Relaxed structures from a DFT study of these cases:
- WF6 adsorbed on a full inhibitor layer of butanethiol (bound by BuSH → C4H9S* + ½ H2; 5.6 per nm²) on bare TiN(100)
- the reaction WF6 → WF5* + F* at a full inhibitor layer of butanethiol (bound by BuSH → C4H9S* + ½ H2; 5.6 per nm²) on bare TiN(100)
- the reaction [C4H9S]* + WF6 → F* + [C4H9S]WF5 at a full inhibitor layer of butanethiol (bound by BuSH → C4H9S* + ½ H2; 5.6 per nm²) on bare TiN(100)
- WF6 adsorbed on a full inhibitor layer of butanethiol (bound by BuSH → C4H9S* + ½ H2; 5.6 per nm²), less one molecule per cell, on bare TiN(100)
- the reaction WF6 → WF6* (between the inhibitors) at a full inhibitor layer of butanethiol (bound by BuSH → C4H9S* + ½ H2; 5.6 per nm²), less one molecule per cell, on bare TiN(100)
- the reaction [C4H9S]* + WF6 → F* + [C4H9S]WF5 at a full inhibitor layer of butanethiol (bound by BuSH → C4H9S* + ½ H2; 5.6 per nm²), less one molecule per cell, on bare TiN(100)

They can include metastable forms and reference structures, such as a clean host or a free molecule. Learned potentials proposed many of the starting structures, and made any amorphous part.

A slab (C36F6H81N80S9Ti80W), relaxed in r2SCAN+rVV10 with the first 80 atoms held:
293
Lattice="13.3585 0 0 0 13.3585 0 0 0 30" pbc="T T F"
N 0 0 6
N 6.679 0 6
Ti 4.676 0.668 6
Ti 11.355 0.668 6
N 2.672 1.336 6
N 9.351 1.336 6
Ti 0.668 2.004 6
Ti 7.347 2.004 6
N 5.343 2.672 6
N 12.023 2.672 6
Ti 3.34 3.34 6
Ti 10.019 3.34 6
N 1.336 4.008 6
N 8.015 4.008 6
Ti 6.011 4.676 6
Ti 12.691 4.676 6
N 4.008 5.343 6
N 10.687 5.343 6
Ti 2.004 6.011 6
Ti 8.683 6.011 6
N 0 6.679 6
N 6.679 6.679 6
Ti 4.676 7.347 6
Ti 11.355 7.347 6
N 2.672 8.015 6
N 9.351 8.015 6
Ti 0.668 8.683 6
Ti 7.347 8.683 6
N 5.343 9.351 6
N 12.023 9.351 6
Ti 3.34 10.019 6
Ti 10.019 10.019 6
N 1.336 10.687 6
N 8.015 10.687 6
Ti 6.011 11.355 6
Ti 12.691 11.355 6
N 4.008 12.023 6
N 10.687 12.023 6
Ti 2.004 12.691 6
Ti 8.683 12.691 6
Ti 0 0 8.112
Ti 6.679 0 8.112
N 4.676 0.668 8.112
N 11.355 0.668 8.112
Ti 2.672 1.336 8.112
Ti 9.351 1.336 8.112
N 0.668 2.004 8.112
N 7.347 2.004 8.112
Ti 5.343 2.672 8.112
Ti 12.023 2.672 8.112
N 3.34 3.34 8.112
N 10.019 3.34 8.112
Ti 1.336 4.008 8.112
Ti 8.015 4.008 8.112
N 6.011 4.676 8.112
N 12.691 4.676 8.112
Ti 4.008 5.343 8.112
Ti 10.687 5.343 8.112
N 2.004 6.011 8.112
N 8.683 6.011 8.112
Ti 0 6.679 8.112
Ti 6.679 6.679 8.112
N 4.676 7.347 8.112
N 11.355 7.347 8.112
Ti 2.672 8.015 8.112
Ti 9.351 8.015 8.112
N 0.668 8.683 8.112
N 7.347 8.683 8.112
Ti 5.343 9.351 8.112
Ti 12.023 9.351 8.112
N 3.34 10.019 8.112
N 10.019 10.019 8.112
Ti 1.336 10.687 8.112
Ti 8.015 10.687 8.112
N 6.011 11.355 8.112
N 12.691 11.355 8.112
Ti 4.008 12.023 8.112
Ti 10.687 12.023 8.112
N 2.004 12.691 8.112
N 8.683 12.691 8.112
Ti 4.695 0.655 10.212
Ti 11.373 0.67 10.217
N 2.678 1.336 10.234
Ti 0.652 1.997 10.207
Ti 7.362 2.021 10.239
Ti 10.022 3.321 10.244
Ti 5.997 4.662 10.244
Ti 12.701 4.686 10.221
N 10.681 5.347 10.24
Ti 1.981 6.005 10.239
Ti 8.663 6.026 10.209
Ti 4.681 7.335 10.238
Ti 11.338 7.373 10.22
Ti 0.677 8.688 10.223
Ti 7.329 8.678 10.235
Ti 3.332 10 10.231
Ti 10.024 10.034 10.221
Ti 12.677 11.344 10.23
Ti 6.027 11.358 10.221
Ti 2.018 12.666 10.201
Ti 8.675 12.7 10.244
N 6.686 0.012 10.268
N 9.361 1.332 10.279
N 5.342 2.666 10.273
N 12.025 2.68 10.261
Ti 3.338 3.361 10.253
N 1.329 4.001 10.275
N 8.016 4.015 10.277
N 3.993 5.345 10.282
N 6.671 6.669 10.273
N 13.343 6.692 10.266
N 2.672 7.999 10.273
N 9.337 8.032 10.263
N 5.335 9.352 10.269
N 12.024 9.351 10.265
N 1.331 10.685 10.263
N 8.019 10.684 10.269
N 4.019 12.005 10.257
N 10.683 12.035 10.269
N 0.012 13.342 10.262
N 4.622 0.619 12.247
N 11.445 0.694 12.245
Ti 2.691 1.334 12.215
N 0.713 1.934 12.239
Ti 10.678 5.349 12.222
N 8.725 6.056 12.237
N 2.079 12.698 12.22
N 7.422 2.04 12.292
N 5.939 4.639 12.308
N 12.649 4.746 12.285
N 1.906 5.98 12.296
N 11.276 7.341 12.279
N 4.725 7.372 12.273
N 0.718 8.709 12.262
N 7.275 8.652 12.294
N 3.272 9.979 12.29
N 10.075 10.058 12.253
N 12.629 11.329 12.296
N 6.073 11.386 12.253
N 8.618 12.667 12.297
Ti 6.668 0.038 12.374
Ti 9.389 1.335 12.392
Ti 5.347 2.662 12.388
Ti 12.061 2.666 12.375
N 3.324 3.328 12.439
N 10.036 3.347 12.419
Ti 1.274 3.999 12.371
Ti 8.022 4.026 12.395
Ti 3.972 5.335 12.403
Ti 6.691 6.646 12.383
Ti 13.323 6.723 12.371
Ti 2.683 7.981 12.376
Ti 9.327 8.059 12.372
Ti 12.031 9.339 12.379
Ti 5.336 9.366 12.381
Ti 1.331 10.705 12.374
Ti 8.024 10.681 12.377
Ti 4.031 11.98 12.36
Ti 10.683 12.055 12.382
Ti 0.036 13.318 12.37
S 10.284 0.124 14.494
S 6.074 1.463 14.519
S 13.318 3.005 14.52
S 7.669 5.416 14.535
S 3.588 6.696 14.53
S 12.919 8.167 14.543
S 8.92 9.492 14.508
S 4.93 10.782 14.504
S 0.98 12.165 14.483
H 3.968 0.319 14.755
H 12.048 4.998 14.922
H 1.386 5.92 15.143
H 10.407 3.206 15.215
H 5.526 4.574 15.243
H 10.713 7.447 15.243
H 6.741 8.695 15.186
H 2.756 9.95 15.159
H 12.155 11.461 15.231
H 8.075 12.74 15.152
H 3.48 2.737 15.284
C 4.607 0.904 15.432
C 12.314 4.128 15.536
C 6.486 4.736 15.745
C 2.342 6.014 15.672
C 11.672 7.604 15.749
C 7.698 8.852 15.696
C 3.711 10.107 15.675
C 13.124 11.615 15.718
C 9.024 12.912 15.671
H 6.864 3.757 16.049
H 2.669 5.01 15.956
H 8.059 7.871 16.017
H 4.079 9.124 15.979
H 1.945 0.993 16.136
C 3.818 2.039 16.064
C 11.067 3.423 16.061
H 12.011 6.641 16.132
H 0.106 10.644 16.087
H 9.363 11.948 16.058
H 4.956 0.206 16.198
H 12.688 0.235 16.432
H 8.472 1.506 16.373
H 12.947 4.482 16.354
H 11.361 2.45 16.47
H 11.117 9.527 16.543
H 7.113 10.742 16.536
H 5.931 6.622 16.61
H 1.864 7.9 16.571
H 3.066 11.957 16.553
H 4.469 2.605 16.736
C 8.866 0.572 16.789
C 2.615 1.504 16.835
H 10.099 5.224 16.761
C 13.02 12.633 16.844
H 1.451 3.319 16.867
C 6.322 5.655 16.946
C 2.201 6.91 16.896
C 11.524 8.578 16.908
C 7.538 9.794 16.881
C 3.537 11.024 16.877
C 10.305 4.211 17.126
H 9.853 0.804 17.204
H 9.326 3.739 17.261
H 12.517 8.795 17.32
H 8.527 10.024 17.293
H 4.524 11.29 17.275
H 0.658 12.804 17.266
H 7.307 5.847 17.39
H 3.189 7.046 17.351
H 0.239 6.276 17.497
H 11.08 12.014 17.542
H 6.962 13.23 17.519
H 2.962 0.751 17.55
C 1.854 2.591 17.573
H 4.401 4.909 17.57
H 9.639 7.807 17.611
H 5.671 8.98 17.573
H 1.72 10.12 17.591
C 7.964 0.082 17.914
C 1.238 6.357 17.941
C 5.394 5.069 18.007
C 10.637 8.017 18.015
C 6.664 9.202 17.981
C 2.71 10.382 17.985
C 12.081 12.187 17.957
H 1.016 2.178 18.141
H 1.538 5.34 18.215
H 2.504 3.12 18.274
H 5.756 4.078 18.304
H 11.041 7.052 18.342
H 7.082 8.239 18.293
H 3.176 9.435 18.281
H 8.35 12.488 18.293
H 11.995 4.749 18.405
H 12.418 11.221 18.351
C 11.02 4.258 18.471
H 11.687 0.822 18.709
H 7.42 2.025 18.711
H 11.191 3.248 18.851
H 10.142 9.93 18.919
H 6.119 11.089 18.918
H 2.069 12.223 18.94
H 4.91 6.954 18.971
H 0.842 8.238 18.955
C 7.876 1.091 19.05
F 4.717 1.706 19.081
C 12.009 13.205 19.086
H 10.431 4.796 19.216
C 5.28 5.96 19.237
C 1.165 7.221 19.193
C 10.528 8.951 19.213
C 6.535 10.116 19.192
C 2.562 11.284 19.201
H 8.872 1.325 19.438
H 7.512 10.297 19.649
H 3.537 11.536 19.624
H 12.989 13.342 19.552
H 6.254 6.091 19.715
H 2.144 7.29 19.675
H 11.507 9.11 19.672
H 7.276 0.711 19.878
H 0.465 6.807 19.921
H 11.306 12.899 19.864
H 4.6 5.532 19.975
H 9.863 8.544 19.978
H 5.887 9.68 19.955
H 1.972 10.807 19.987
F 2.568 0.966 20.382
F 3.419 3.422 20.598
W 4.182 1.748 20.866
F 4.942 0.068 21.087
F 5.788 2.561 21.305
F 3.66 1.773 22.639

A slab (C36F6H81N80S9Ti80W), relaxed in r2SCAN+rVV10 with the first 80 atoms held:
293
Lattice="13.3585 0 0 0 13.3585 0 0 0 30" pbc="T T F"
N 0 0 6
N 6.679 0 6
Ti 4.676 0.668 6
Ti 11.355 0.668 6
N 2.672 1.336 6
N 9.351 1.336 6
Ti 0.668 2.004 6
Ti 7.347 2.004 6
N 5.343 2.672 6
N 12.023 2.672 6
Ti 3.34 3.34 6
Ti 10.019 3.34 6
N 1.336 4.008 6
N 8.015 4.008 6
Ti 6.011 4.676 6
Ti 12.691 4.676 6
N 4.008 5.343 6
N 10.687 5.343 6
Ti 2.004 6.011 6
Ti 8.683 6.011 6
N 0 6.679 6
N 6.679 6.679 6
Ti 4.676 7.347 6
Ti 11.355 7.347 6
N 2.672 8.015 6
N 9.351 8.015 6
Ti 0.668 8.683 6
Ti 7.347 8.683 6
N 5.343 9.351 6
N 12.023 9.351 6
Ti 3.34 10.019 6
Ti 10.019 10.019 6
N 1.336 10.687 6
N 8.015 10.687 6
Ti 6.011 11.355 6
Ti 12.691 11.355 6
N 4.008 12.023 6
N 10.687 12.023 6
Ti 2.004 12.691 6
Ti 8.683 12.691 6
Ti 0 0 8.112
Ti 6.679 0 8.112
N 4.676 0.668 8.112
N 11.355 0.668 8.112
Ti 2.672 1.336 8.112
Ti 9.351 1.336 8.112
N 0.668 2.004 8.112
N 7.347 2.004 8.112
Ti 5.343 2.672 8.112
Ti 12.023 2.672 8.112
N 3.34 3.34 8.112
N 10.019 3.34 8.112
Ti 1.336 4.008 8.112
Ti 8.015 4.008 8.112
N 6.011 4.676 8.112
N 12.691 4.676 8.112
Ti 4.008 5.343 8.112
Ti 10.687 5.343 8.112
N 2.004 6.011 8.112
N 8.683 6.011 8.112
Ti 0 6.679 8.112
Ti 6.679 6.679 8.112
N 4.676 7.347 8.112
N 11.355 7.347 8.112
Ti 2.672 8.015 8.112
Ti 9.351 8.015 8.112
N 0.668 8.683 8.112
N 7.347 8.683 8.112
Ti 5.343 9.351 8.112
Ti 12.023 9.351 8.112
N 3.34 10.019 8.112
N 10.019 10.019 8.112
Ti 1.336 10.687 8.112
Ti 8.015 10.687 8.112
N 6.011 11.355 8.112
N 12.691 11.355 8.112
Ti 4.008 12.023 8.112
Ti 10.687 12.023 8.112
N 2.004 12.691 8.112
N 8.683 12.691 8.112
Ti 4.664 0.656 10.237
Ti 11.39 0.663 10.244
Ti 0.654 1.98 10.241
Ti 7.356 2.012 10.228
Ti 3.342 3.343 10.24
Ti 10.014 3.314 10.246
N 1.338 4 10.247
Ti 6 4.66 10.24
Ti 12.707 4.678 10.218
N 10.684 5.341 10.236
Ti 1.994 6.013 10.218
Ti 8.672 6.022 10.206
Ti 4.69 7.345 10.223
Ti 11.342 7.363 10.213
Ti 0.677 8.688 10.218
Ti 7.332 8.678 10.229
Ti 3.328 10.009 10.227
Ti 10.031 10.032 10.222
Ti 6.024 11.36 10.22
Ti 12.687 11.368 10.242
Ti 1.994 12.695 10.235
Ti 8.676 12.698 10.241
N 6.676 0.009 10.265
N 2.67 1.338 10.261
N 9.364 1.327 10.283
N 5.342 2.66 10.278
N 12.022 2.676 10.253
N 8.015 4.012 10.268
N 4.001 5.344 10.273
N 6.678 6.666 10.266
N 13.349 6.687 10.252
N 2.677 8.004 10.264
N 9.341 8.029 10.256
N 5.337 9.357 10.263
N 12.029 9.353 10.27
N 1.33 10.691 10.255
N 8.021 10.681 10.268
N 4.005 12.011 10.274
N 10.684 12.033 10.268
N 0.01 13.346 10.29
Ti 10.686 5.351 12.223
N 8.733 6.049 12.235
N 4.74 7.375 12.245
N 6.068 11.385 12.247
N 4.611 0.622 12.286
N 11.43 0.686 12.262
N 0.666 2.002 12.262
N 7.418 2.037 12.257
Ti 12.016 2.695 12.335
Ti 1.328 4.03 12.315
N 5.944 4.64 12.302
N 12.692 4.709 12.302
N 1.931 5.99 12.272
N 11.278 7.329 12.26
N 7.278 8.649 12.285
N 0.723 8.7 12.262
N 3.281 9.971 12.282
N 10.079 10.049 12.257
N 12.63 11.346 12.309
N 2.042 12.707 12.285
N 8.61 12.659 12.288
Ti 6.671 0.022 12.379
Ti 9.366 1.312 12.391
Ti 2.666 1.352 12.35
Ti 5.348 2.651 12.378
N 10.011 3.342 12.396
N 3.358 3.353 12.361
Ti 8.028 4.022 12.382
Ti 3.999 5.351 12.38
Ti 6.702 6.644 12.37
Ti 13.342 6.693 12.359
Ti 2.689 7.98 12.37
Ti 9.332 8.046 12.366
Ti 12.024 9.307 12.364
Ti 5.34 9.364 12.377
Ti 1.33 10.658 12.375
Ti 8.031 10.666 12.366
Ti 4.023 11.988 12.372
Ti 10.688 12.052 12.389
Ti 0.056 13.297 12.649
F 2.335 1.593 14.376
F 1.308 3.761 14.352
F 13.26 0.84 14.506
S 6.293 1.403 14.5
S 7.657 5.385 14.521
S 3.626 6.779 14.494
S 12.927 7.951 14.498
S 8.945 9.385 14.504
S 4.99 10.739 14.507
S 10.228 13.354 14.519
S 1.049 11.668 14.576
S 12.132 3.437 14.912
H 10.745 7.059 15.055
H 12.153 10.967 15.087
H 8.021 12.549 15.117
H 5.484 4.56 15.161
H 1.461 5.975 15.168
H 6.771 8.55 15.15
H 4.18 0.477 15.252
H 9.861 2.917 15.3
H 2.899 9.802 15.254
W 0.826 2.239 15.603
C 11.69 7.194 15.598
C 8.975 12.662 15.644
C 5.144 0.69 15.72
C 6.433 4.709 15.687
C 2.419 6.11 15.675
C 7.727 8.693 15.667
C 3.853 10.03 15.737
C 13.074 11.082 15.673
H 12.064 6.203 15.868
H 8.092 7.703 15.949
H 9.319 11.661 15.908
C 10.73 2.961 15.963
H 6.793 3.724 15.989
H 2.781 5.125 15.963
H 0.007 10.083 16.004
H 5.577 13.091 16.017
H 4.291 9.08 16.054
H 10.918 1.96 16.34
F 1.53 0.727 16.45
H 11.054 9.021 16.521
H 12.492 12.978 16.509
H 8.392 1.138 16.596
H 4.424 2.506 16.62
H 5.821 6.572 16.557
H 1.83 7.959 16.591
H 7.098 10.529 16.58
H 3.205 11.902 16.563
F 1.947 3.28 16.679
H 10.213 4.923 16.659
C 11.486 8.065 16.831
C 8.824 0.174 16.883
C 4.987 1.615 16.919
C 6.255 5.623 16.888
C 2.248 6.995 16.897
C 7.567 9.588 16.886
C 3.661 10.972 16.915
C 12.865 12.012 16.858
F 13.07 2.11 17.118
C 10.506 3.961 17.087
H 5.979 1.963 17.233
H 9.818 0.381 17.292
H 7.241 5.856 17.308
H 3.228 7.202 17.342
H 12.466 8.288 17.269
H 8.561 9.842 17.272
H 4.641 11.235 17.33
H 0.467 12.208 17.339
H 10.919 11.276 17.431
H 8.492 3.323 17.494
H 0.372 6.121 17.482
H 9.632 7.172 17.456
H 11.443 4.113 17.632
H 4.396 4.765 17.561
H 5.761 8.673 17.616
H 1.816 10.104 17.59
H 6.99 12.636 17.571
H 3.338 0.538 17.764
C 1.344 6.344 17.94
C 10.608 7.415 17.892
C 11.899 11.447 17.893
C 9.426 3.473 18.049
C 5.385 4.997 17.972
C 6.754 8.934 17.997
C 2.797 10.358 18.01
C 7.98 12.881 17.971
C 4.296 0.937 18.097
H 1.765 5.376 18.231
H 11.053 6.46 18.189
H 12.252 10.467 18.229
H 5.821 4.037 18.265
H 7.228 7.987 18.276
H 3.24 9.41 18.335
H 8.436 11.927 18.251
H 4.898 0.079 18.418
H 9.714 2.49 18.431
H 11.457 0.02 18.781
H 8.839 5.396 18.879
H 0.73 8.191 18.909
H 9.984 9.253 18.872
H 2.149 12.219 18.923
H 7.371 1.353 18.972
H 3.45 2.725 18.977
H 4.787 6.84 18.96
H 6.121 10.756 19.001
C 10.424 8.286 19.127
C 11.756 12.374 19.093
C 7.829 0.391 19.212
C 9.179 4.415 19.219
C 5.237 5.876 19.207
C 1.15 7.217 19.173
C 6.609 9.807 19.236
C 2.617 11.276 19.212
C 4.07 1.875 19.274
H 11.383 8.481 19.613
H 12.708 12.473 19.62
H 8.802 0.592 19.669
H 5.014 2.267 19.662
H 6.209 6.075 19.666
H 2.104 7.401 19.675
H 7.585 10.038 19.672
H 3.58 11.514 19.671
H 10.091 4.567 19.801
H 11.014 12.003 19.804
H 8.417 4.013 19.891
H 0.48 6.746 19.895
H 9.771 7.803 19.858
H 4.605 5.395 19.957
H 6.013 9.306 20.002
H 1.991 10.809 19.975
H 7.203 13.261 19.962
H 3.562 1.361 20.093

A slab (C36F6H81N80S9Ti80W, net moment 1.1 μB), relaxed in r2SCAN+rVV10 with the first 80 atoms held:
293
Lattice="13.3585 0 0 0 13.3585 0 0 0 30" pbc="T T F"
N 0 0 6
N 6.679 0 6
Ti 4.676 0.668 6
Ti 11.355 0.668 6
N 2.672 1.336 6
N 9.351 1.336 6
Ti 0.668 2.004 6
Ti 7.347 2.004 6
N 5.343 2.672 6
N 12.023 2.672 6
Ti 3.34 3.34 6
Ti 10.019 3.34 6
N 1.336 4.008 6
N 8.015 4.008 6
Ti 6.011 4.676 6
Ti 12.691 4.676 6
N 4.008 5.343 6
N 10.687 5.343 6
Ti 2.004 6.011 6
Ti 8.683 6.011 6
N 0 6.679 6
N 6.679 6.679 6
Ti 4.676 7.347 6
Ti 11.355 7.347 6
N 2.672 8.015 6
N 9.351 8.015 6
Ti 0.668 8.683 6
Ti 7.347 8.683 6
N 5.343 9.351 6
N 12.023 9.351 6
Ti 3.34 10.019 6
Ti 10.019 10.019 6
N 1.336 10.687 6
N 8.015 10.687 6
Ti 6.011 11.355 6
Ti 12.691 11.355 6
N 4.008 12.023 6
N 10.687 12.023 6
Ti 2.004 12.691 6
Ti 8.683 12.691 6
Ti 0 0 8.112
Ti 6.679 0 8.112
N 4.676 0.668 8.112
N 11.355 0.668 8.112
Ti 2.672 1.336 8.112
Ti 9.351 1.336 8.112
N 0.668 2.004 8.112
N 7.347 2.004 8.112
Ti 5.343 2.672 8.112
Ti 12.023 2.672 8.112
N 3.34 3.34 8.112
N 10.019 3.34 8.112
Ti 1.336 4.008 8.112
Ti 8.015 4.008 8.112
N 6.011 4.676 8.112
N 12.691 4.676 8.112
Ti 4.008 5.343 8.112
Ti 10.687 5.343 8.112
N 2.004 6.011 8.112
N 8.683 6.011 8.112
Ti 0 6.679 8.112
Ti 6.679 6.679 8.112
N 4.676 7.347 8.112
N 11.355 7.347 8.112
Ti 2.672 8.015 8.112
Ti 9.351 8.015 8.112
N 0.668 8.683 8.112
N 7.347 8.683 8.112
Ti 5.343 9.351 8.112
Ti 12.023 9.351 8.112
N 3.34 10.019 8.112
N 10.019 10.019 8.112
Ti 1.336 10.687 8.112
Ti 8.015 10.687 8.112
N 6.011 11.355 8.112
N 12.691 11.355 8.112
Ti 4.008 12.023 8.112
Ti 10.687 12.023 8.112
N 2.004 12.691 8.112
N 8.683 12.691 8.112
Ti 4.662 0.656 10.237
Ti 11.394 0.662 10.246
Ti 0.653 1.978 10.242
Ti 7.356 2.012 10.228
Ti 3.34 3.342 10.238
Ti 10.015 3.313 10.246
Ti 5.999 4.66 10.241
Ti 12.709 4.676 10.218
N 10.686 5.34 10.237
Ti 1.993 6.012 10.219
Ti 8.672 6.022 10.206
Ti 4.69 7.346 10.223
Ti 11.343 7.363 10.215
Ti 0.676 8.688 10.218
Ti 7.332 8.677 10.229
Ti 3.327 10.011 10.228
Ti 10.032 10.032 10.222
Ti 6.023 11.361 10.221
Ti 12.688 11.371 10.241
Ti 1.989 12.698 10.234
Ti 8.677 12.698 10.242
N 6.675 0.009 10.265
N 2.669 1.338 10.261
N 9.365 1.326 10.285
N 5.341 2.66 10.278
N 12.022 2.676 10.254
N 1.338 3.999 10.252
N 8.015 4.012 10.269
N 4 5.344 10.273
N 6.678 6.666 10.266
N 13.349 6.686 10.252
N 2.677 8.004 10.264
N 9.342 8.029 10.256
N 5.337 9.358 10.263
N 12.029 9.354 10.271
N 1.33 10.691 10.253
N 8.021 10.681 10.268
N 4.003 12.011 10.275
N 10.684 12.033 10.266
N 0.009 13.348 10.274
Ti 10.688 5.35 12.224
N 8.733 6.048 12.235
N 4.74 7.375 12.243
N 6.066 11.385 12.248
N 4.608 0.621 12.285
N 11.435 0.682 12.262
N 0.664 1.995 12.264
N 7.419 2.038 12.256
Ti 12.017 2.686 12.344
Ti 1.327 4.032 12.331
N 5.943 4.64 12.302
N 12.693 4.709 12.299
N 1.931 5.989 12.272
N 11.279 7.329 12.262
N 7.278 8.649 12.285
N 0.723 8.699 12.261
N 3.28 9.971 12.284
N 10.081 10.049 12.257
N 12.636 11.357 12.311
N 2.028 12.711 12.286
N 8.609 12.659 12.286
Ti 6.672 0.021 12.379
Ti 9.364 1.312 12.394
Ti 2.664 1.354 12.359
Ti 5.348 2.65 12.378
N 10.013 3.341 12.395
N 3.359 3.353 12.356
Ti 8.028 4.022 12.383
Ti 3.999 5.351 12.381
Ti 6.702 6.644 12.371
Ti 13.343 6.695 12.36
Ti 2.69 7.982 12.371
Ti 9.332 8.046 12.367
Ti 12.021 9.304 12.366
Ti 5.339 9.364 12.378
Ti 1.327 10.656 12.368
Ti 8.031 10.665 12.365
Ti 4.027 11.987 12.373
Ti 10.689 12.054 12.385
Ti 0.066 13.284 12.725
F 1.339 3.786 14.341
F 2.363 1.578 14.358
F 13.237 0.81 14.52
S 6.292 1.404 14.497
S 7.654 5.386 14.518
S 3.624 6.789 14.49
S 12.928 7.955 14.496
S 8.946 9.384 14.503
S 4.99 10.741 14.507
S 10.223 13.352 14.516
S 1.053 11.657 14.58
S 12.141 3.414 14.897
H 10.748 7.058 15.054
H 12.149 10.98 15.091
H 8.013 12.547 15.111
H 5.48 4.561 15.157
H 1.458 5.997 15.17
H 6.772 8.549 15.151
H 4.182 0.476 15.251
H 9.874 2.877 15.308
H 2.901 9.804 15.259
W 0.852 2.252 15.623
C 11.693 7.194 15.597
C 8.967 12.66 15.639
C 5.144 0.692 15.719
C 6.429 4.711 15.683
C 2.417 6.128 15.675
C 7.729 8.692 15.667
C 3.855 10.035 15.74
C 13.07 11.089 15.678
H 12.069 6.203 15.864
H 8.094 7.703 15.949
H 9.311 11.66 15.905
C 10.746 2.943 15.964
H 6.791 3.727 15.987
H 2.773 5.141 15.961
H 13.355 10.089 16.011
H 5.58 13.096 16.019
H 4.295 9.086 16.06
F 1.53 0.704 16.416
H 10.951 1.952 16.358
H 11.058 9.019 16.524
H 12.503 12.991 16.515
H 8.382 1.137 16.589
H 4.424 2.512 16.609
H 10.213 4.911 16.634
H 5.816 6.575 16.552
H 1.83 7.976 16.597
H 7.099 10.527 16.581
H 3.207 11.909 16.562
F 1.994 3.305 16.682
C 11.49 8.062 16.832
C 8.816 0.175 16.877
C 4.985 1.622 16.913
C 6.25 5.626 16.884
C 2.253 7.012 16.898
C 7.569 9.588 16.886
C 3.663 10.98 16.916
C 12.865 12.021 16.863
C 10.515 3.956 17.074
H 5.976 1.968 17.231
F 13.113 2.201 17.171
H 9.81 0.384 17.284
H 7.235 5.858 17.304
H 3.235 7.219 17.338
H 12.469 8.284 17.27
H 8.563 9.842 17.271
H 4.644 11.245 17.329
H 0.467 12.207 17.347
H 10.913 11.293 17.424
H 8.505 3.31 17.491
H 0.383 6.129 17.491
H 9.634 7.168 17.453
H 11.451 4.121 17.616
H 4.39 4.768 17.556
H 5.766 8.669 17.619
H 1.819 10.115 17.596
H 6.985 12.633 17.571
H 3.33 0.549 17.751
C 1.356 6.355 17.944
C 10.612 7.409 17.89
C 11.891 11.46 17.891
C 9.44 3.469 18.042
C 5.379 5 17.967
C 6.759 8.933 17.999
C 2.8 10.369 18.014
C 7.975 12.882 17.968
C 4.286 0.948 18.089
H 1.782 5.388 18.229
H 11.055 6.453 18.183
H 12.237 10.477 18.23
H 8.435 11.93 18.25
H 5.815 4.04 18.259
H 7.234 7.986 18.277
H 3.243 9.422 18.34
H 4.886 0.091 18.417
H 9.734 2.49 18.429
H 11.452 0.034 18.777
H 8.842 5.392 18.864
H 0.739 8.197 18.922
H 9.988 9.244 18.876
H 2.155 12.233 18.922
H 7.366 1.356 18.965
H 3.432 2.737 18.957
H 4.784 6.844 18.957
H 6.124 10.754 19.002
C 10.428 8.276 19.128
C 11.746 12.387 19.091
C 7.826 0.394 19.207
C 9.189 4.415 19.208
C 5.232 5.877 19.203
C 1.165 7.224 19.181
C 6.614 9.806 19.237
C 2.622 11.29 19.214
C 4.052 1.89 19.261
H 11.388 8.469 19.614
H 12.695 12.483 19.622
H 8.798 0.598 19.662
H 4.993 2.284 19.654
H 6.205 6.075 19.662
H 2.121 7.411 19.678
H 7.59 10.04 19.671
H 3.586 11.528 19.671
H 10.102 4.575 19.788
H 10.998 12.019 19.797
H 8.431 4.011 19.883
H 0.501 6.748 19.905
H 9.776 7.791 19.859
H 4.599 5.397 19.952
H 6.021 9.305 20.005
H 1.995 10.825 19.978
H 7.201 13.266 19.959
H 3.54 1.378 20.079
